Relaxed surfaces of TiHf2O6 (C2/c)

Miller indices refer to the conventional cell with roughly a = 14.5 Å, b = 5.3 Å, c = 5.2 Å, beta = 90.5°. A slab's termination, or an adsorbate's site, needn't be the most stable one. Unless it was free, the lattice is the bulk crystal's, which may come from another functional.

A (311) slab (16 Hf, 48 O and 8 Ti atoms), relaxed in r2SCAN+U:
72
Lattice="7.276 0 0 -1.7268 9.2779 0 0 0 26.2348" pbc="T T F"
O 0.103 0.313 7.59
O 4.477 1.542 7.863
O 4.746 4.444 7.949
O 0.379 7.337 7.936
O 3.751 7.363 7.965
O 2.066 4.553 8.354
Ti 3.676 3.022 8.522
O 1.91 2.087 8.594
Hf 5.764 0.211 8.709
Hf 5.311 6.186 8.685
Hf -0.031 9.205 8.678
Hf 2.005 6.551 8.822
Ti 0.638 3.464 9.127
O -0.316 5.142 9.447
O 2.112 8.651 9.438
O 6.566 2.178 9.588
O -1.496 8.178 9.691
O 3.939 5.893 10.112
O 3.891 2.676 10.37
O 1.988 0.41 10.81
O 1.345 6.642 10.827
O 5.733 0.179 10.928
O 1.133 3.694 10.866
Hf 5.682 2.232 11.519
Ti 0.081 5.361 11.496
Hf 2.087 8.562 11.491
O 5.702 4.255 11.64
Hf -1.36 8.687 11.738
Hf 2.341 2.336 11.818
O 6.023 6.647 11.772
Ti 4.287 5.579 11.922
O 0.367 1.581 12.313
O 3.452 7.313 12.352
O 4.054 1.253 12.488
O 3.088 4.245 12.553
O 0.462 8.295 12.946
O 0.417 4.835 13.289
O 5.828 2.6 13.747
O 5.067 8.886 13.682
O 2.24 2.271 13.922
O 4.704 5.818 13.883
Ti 3.868 7.551 14.313
Hf 0.265 1.516 14.417
Hf 2.24 4.443 14.497
O 2.132 6.483 14.463
O 2.454 8.875 14.595
Hf 4.201 1.62 14.715
Hf 6.069 4.568 14.744
Ti 0.799 7.769 14.739
O 4.149 3.674 15.307
O 1.474 0.159 15.369
O 0.618 3.442 15.425
O -0.466 6.488 15.408
O 5.991 1.176 15.865
O 4.217 7.237 16.123
O 2.376 4.953 16.544
O 3.316 1.674 16.647
O 6.043 4.48 16.797
O 1.195 7.988 16.787
Ti 1.969 0.388 17.108
Hf -1.125 6.579 17.413
Hf 4.119 3.641 17.526
Hf 2.844 6.944 17.55
O 0.696 1.765 17.641
Hf 0.911 3.925 17.557
Ti 6.207 0.831 17.713
O -1.186 8.577 17.881
O 0.501 5.793 18.299
O 4.405 5.767 18.269
O 3.41 8.687 18.286
O 5.405 2.311 18.372
O 2.504 3.539 18.645

A (31-1) slab (16 Hf, 48 O and 8 Ti atoms), relaxed in r2SCAN+U:
72
Lattice="7.276 0 0 1.4713 9.1203 0 0 0 26.1198" pbc="T T F"
O 3.262 5.372 7.528
O 4.5 7.788 7.62
O 7.853 4.725 7.791
O 5.674 1.713 7.908
O 1.865 1.865 7.89
O 1.56 7.759 8.334
Ti 4.759 6.141 8.438
Hf 7.262 2.933 8.502
O 5.334 4.199 8.518
Ti 1.827 5.725 8.6
Hf 3.862 2.812 8.727
Hf 3.365 9.088 8.656
Hf 7.22 8.96 8.898
O 3.76 0.759 9.28
O 6.276 7.142 9.472
O 0.162 0.902 9.554
O 2.348 3.899 9.562
O 3.546 6.384 9.777
O 7.103 3.331 10.441
O 1.043 5.743 10.515
O 4.466 2.696 10.732
O 3.554 8.787 10.798
O 7.122 9.022 10.956
Ti 1.583 4.003 11.312
Hf 3.683 0.842 11.483
Hf 7.016 6.921 11.463
O 1.912 2.094 11.573
O 5.398 5.552 11.596
Hf 0.322 0.723 11.67
Ti 5.74 3.691 11.783
Hf 3.659 6.84 11.759
O 1.694 7.77 12.183
O 2.798 4.988 12.394
O 5.309 7.988 12.413
O 6.199 1.857 12.593
O 7.442 4.236 12.662
O 3.657 1.283 13.458
O 4.9 3.662 13.527
O 1.024 0.532 13.726
O 7.26 6.652 13.706
O 3.6 6.87 13.937
Ti 5.358 1.828 14.336
Hf 3.5 4.796 14.45
Hf 1.635 7.799 14.36
O 1.911 3.425 14.547
O 7.171 9.088 14.524
Hf 7.416 4.678 14.637
Hf 5.553 7.718 14.657
Ti 2.239 1.517 14.807
O 5.448 5.617 15.164
O 1.74 5.853 15.322
O 6.632 2.823 15.388
O 4.251 8.896 15.605
O 3.995 2.189 15.678
O 1.748 8.256 16.342
O 1.475 1.621 16.557
O 3.661 4.617 16.566
O 6.293 7.497 16.648
O 7.338 4.761 16.84
Hf 5.349 5.679 17.222
Hf 7.237 2.707 17.392
Hf 1.928 5.552 17.464
Ti 3.467 8.914 17.52
O 5.764 1.321 17.602
Hf 3.836 2.586 17.618
Ti 7.811 8.499 17.681
O 3.733 6.88 17.786
O 1.957 3.654 18.229
O 5.424 3.807 18.212
O 3.246 0.795 18.329
O 8.07 6.852 18.5
O 0.56 0.148 18.591

A (301) slab (24 Hf, 72 O and 12 Ti atoms), relaxed in r2SCAN+U:
108
Lattice="5.2475 0 0 0 21.4347 0 0 0 24.5429" pbc="T T F"
O 4.524 1.058 7.267
O 3.347 11.775 7.267
O 2.089 0.185 7.843
O 0.006 8.069 7.83
O 2.767 8.073 7.801
O 0.535 10.902 7.843
O 2.618 18.787 7.83
O 5.105 18.791 7.801
O 4.854 4.563 7.974
Hf 4.111 9.845 7.994
O 3.017 15.281 7.974
Hf 3.76 20.563 7.994
Ti 4.456 2.619 8.094
Ti 3.415 13.336 8.094
O 2.327 5.141 8.401
Hf 3.998 6.448 8.39
O 0.297 15.859 8.401
Hf 3.873 17.165 8.39
O 0.764 2.62 9.07
O 1.859 13.338 9.07
Hf 1.462 8.207 9.336
Hf 1.162 18.925 9.336
O 3.338 2.197 9.467
Ti 1.079 4.569 9.488
O 2.63 10.075 9.483
O 4.533 12.914 9.467
Ti 1.545 15.286 9.488
O 5.242 20.792 9.483
Hf 1.595 0.821 9.634
Hf 1.028 11.538 9.634
O 0.383 6.462 9.766
O 2.241 17.18 9.766
O 5.096 9.651 9.858
O 2.775 20.369 9.858
O 3.118 6.976 10.133
O 4.753 17.693 10.133
O 4.631 4.505 10.837
O 3.24 15.222 10.837
O 2.009 4.013 11.132
O 0.615 14.73 11.132
O 0.07 1.145 11.283
O 2.554 11.862 11.283
Hf 3.68 9.979 11.425
Hf 4.192 20.697 11.425
O 2.636 0.859 11.505
Hf 3.792 2.769 11.476
Ti 4.312 6.3 11.528
O 5.235 11.576 11.505
Hf 4.08 13.486 11.476
Ti 3.559 17.017 11.528
O 1.878 8.858 11.558
O 0.746 19.576 11.558
O 4.502 8.228 12.08
O 3.369 18.945 12.08
O 0.745 6.341 12.463
O 1.879 17.058 12.463
O 0.013 2.992 13.038
O 3.369 5.71 12.985
Ti 0.935 8.269 13.015
O 2.611 13.71 13.038
O 4.502 16.428 12.985
Ti 1.688 18.986 13.015
Hf 1.168 1.082 13.067
Hf 1.568 4.589 13.118
Hf 1.456 11.8 13.067
Hf 1.056 15.307 13.118
O 2.694 2.706 13.26
O 5.177 13.424 13.26
O 3.239 10.556 13.411
O 4.632 21.273 13.411
O 0.616 10.064 13.706
O 2.007 20.781 13.706
O 2.129 7.593 14.41
O 0.494 18.31 14.41
O 0.151 4.917 14.685
O 2.473 15.635 14.685
O 4.865 8.106 14.777
O 3.007 18.824 14.777
Hf 4.219 3.03 14.909
Hf 3.652 13.748 14.909
O 0.714 1.654 15.076
O 2.618 4.494 15.06
Ti 4.169 10 15.055
O 1.909 12.372 15.076
O 0.006 15.211 15.06
Ti 3.703 20.717 15.055
Hf 3.786 6.361 15.207
Hf 4.086 17.079 15.207
O 3.388 1.231 15.473
O 4.483 11.948 15.473
O 2.921 9.427 16.141
O 4.95 20.145 16.141
Hf 1.25 8.121 16.153
Hf 1.374 18.838 16.153
Ti 1.832 1.232 16.449
Ti 0.791 11.95 16.449
Hf 1.136 4.723 16.549
Hf 1.488 15.441 16.549
O 0.393 10.005 16.568
O 2.23 20.723 16.568
O 4.713 3.667 16.7
O 2.481 6.495 16.742
O 5.241 6.499 16.713
O 3.158 14.384 16.7
O 0.143 17.213 16.742
O 2.63 17.217 16.713
O 1.901 2.793 17.276
O 0.723 13.511 17.276

A (311) slab (12 Hf, 36 O and 6 Ti atoms), relaxed in RPBE:
54
Lattice="7.3952 0 0 -1.7303 9.3986 0 0 0 23.4757" pbc="T T F"
O 0.098 0.371 7.561
O 0.545 7.626 7.794
O 4.618 1.617 7.853
O 4.748 4.512 8.012
O 3.852 7.448 7.969
O 2.012 4.712 8.355
O 1.968 2.167 8.562
Ti 3.76 3.019 8.581
Hf -0.023 9.382 8.644
Hf 5.92 0.313 8.768
Hf 5.273 6.231 8.817
Hf 2.043 6.75 8.75
Ti 0.71 3.57 9.174
O -0.35 5.253 9.447
O 2.241 8.852 9.453
O 6.726 2.197 9.655
O -1.451 8.354 9.715
O 3.947 6 10.271
O 3.981 2.696 10.435
O 1.319 6.855 10.769
O 2.07 0.466 10.88
O 1.194 3.784 10.914
O 5.858 0.155 11.05
Ti 0.085 5.58 11.414
Hf 2.138 8.764 11.507
Hf 5.811 2.268 11.636
O 5.801 4.354 11.661
O 6.096 6.788 11.815
Hf -1.308 8.874 11.84
Hf 2.364 2.378 11.969
Ti 4.417 5.562 12.062
O 0.375 1.588 12.426
O 4.162 1.278 12.596
O 3.308 7.358 12.561
O 3.184 4.286 12.706
O 0.521 8.446 13.041
O 0.556 5.142 13.205
O 5.953 2.788 13.761
O 5.171 8.945 13.821
O 2.262 2.29 14.023
O 4.852 5.889 14.028
Ti 3.792 7.572 14.302
Hf 0.313 1.43 14.708
Hf 2.459 4.392 14.725
Hf -0.771 4.911 14.658
Hf 4.526 1.76 14.831
Ti 0.742 8.123 14.895
O 2.535 8.975 14.913
O 2.49 6.43 15.121
O 0.651 3.694 15.507
O -0.246 6.63 15.464
O 1.615 0.126 15.622
O 3.957 3.516 15.682
O 6.134 1.372 15.915

A (311) slab with H added as an adsorbate (1 H, 12 Hf, 36 O and 6 Ti atoms, net moment 1 μB), relaxed in RPBE with the first 33 atoms held:
55
Lattice="7.3952 0 0 -1.7303 9.3986 0 0 0 23.4757" pbc="T T F"
O 0.098 0.371 6.311
O 0.545 7.626 6.544
O 4.618 1.617 6.603
O 3.852 7.448 6.719
O 4.748 4.512 6.762
O 2.012 4.712 7.105
O 1.968 2.167 7.312
Ti 3.76 3.019 7.331
Hf -0.023 9.382 7.394
Hf 5.92 0.313 7.518
Hf 2.043 6.75 7.5
Hf 5.273 6.231 7.567
Ti 0.71 3.57 7.924
O -0.35 5.253 8.197
O 2.241 8.852 8.203
O 6.726 2.197 8.405
O -1.451 8.354 8.465
O 3.947 6 9.021
O 3.981 2.696 9.185
O 1.319 6.855 9.519
O 2.07 0.466 9.63
O 1.194 3.784 9.664
O 5.858 0.155 9.8
Ti 0.085 5.58 10.164
Hf 2.138 8.764 10.257
Hf 5.811 2.268 10.386
O 5.801 4.354 10.411
O 6.096 6.788 10.565
Hf -1.308 8.874 10.59
Hf 2.364 2.378 10.719
Ti 4.417 5.562 10.812
O 0.375 1.588 11.176
O 3.308 7.358 11.311
O 4.159 1.271 11.348
O 3.177 4.186 11.504
O 0.5 8.479 11.836
O 0.582 5.167 11.973
O 5.947 2.689 12.604
O 5.12 9.027 12.574
O 2.276 2.15 12.797
O 4.842 5.82 12.792
Ti 3.763 7.575 13.095
Hf 0.334 1.476 13.381
Hf -0.774 4.95 13.391
Hf 4.358 1.739 13.505
Hf 2.451 4.442 13.462
Ti 0.69 8.166 13.689
O 2.441 9.059 13.834
O 2.494 6.413 13.955
O 0.641 3.642 14.196
O -0.255 6.631 14.257
O 1.469 0.114 14.427
O 3.862 3.445 14.452
O 6.104 1.422 14.817
H 6.099 0.76 15.524

A (311) slab with H added as an adsorbate (1 H, 12 Hf, 36 O and 6 Ti atoms, net moment 1 μB), relaxed in RPBE with the first 33 atoms held:
55
Lattice="7.3952 0 0 -1.7303 9.3986 0 0 0 23.4757" pbc="T T F"
O 0.098 0.371 6.311
O 0.545 7.626 6.544
O 4.618 1.617 6.603
O 3.852 7.448 6.719
O 4.748 4.512 6.762
O 2.012 4.712 7.105
O 1.968 2.167 7.312
Ti 3.76 3.019 7.331
Hf -0.023 9.382 7.394
Hf 5.92 0.313 7.518
Hf 2.043 6.75 7.5
Hf 5.273 6.231 7.567
Ti 0.71 3.57 7.924
O -0.35 5.253 8.197
O 2.241 8.852 8.203
O 6.726 2.197 8.405
O -1.451 8.354 8.465
O 3.947 6 9.021
O 3.981 2.696 9.185
O 1.319 6.855 9.519
O 2.07 0.466 9.63
O 1.194 3.784 9.664
O 5.858 0.155 9.8
Ti 0.085 5.58 10.164
Hf 2.138 8.764 10.257
Hf 5.811 2.268 10.386
O 5.801 4.354 10.411
O 6.096 6.788 10.565
Hf -1.308 8.874 10.59
Hf 2.364 2.378 10.719
Ti 4.417 5.562 10.812
O 0.375 1.588 11.176
O 3.308 7.358 11.311
O 4.15 1.266 11.343
O 3.18 4.18 11.515
O 0.49 8.474 11.829
O 0.595 5.157 11.972
O 5.934 2.686 12.573
O 5.112 9.041 12.588
O 2.27 2.155 12.803
O 4.843 5.818 12.793
Ti 3.761 7.569 13.098
Hf 0.334 1.46 13.388
Hf -0.773 4.946 13.373
Hf 4.359 1.728 13.496
Hf 2.45 4.426 13.469
Ti 0.694 8.158 13.679
O 2.443 9.043 13.785
O 2.498 6.397 13.954
O 0.622 3.628 14.214
O -0.252 6.622 14.247
O 1.499 0.117 14.421
O 3.869 3.425 14.466
O 6.099 1.38 14.829
H 6.174 1.837 15.678
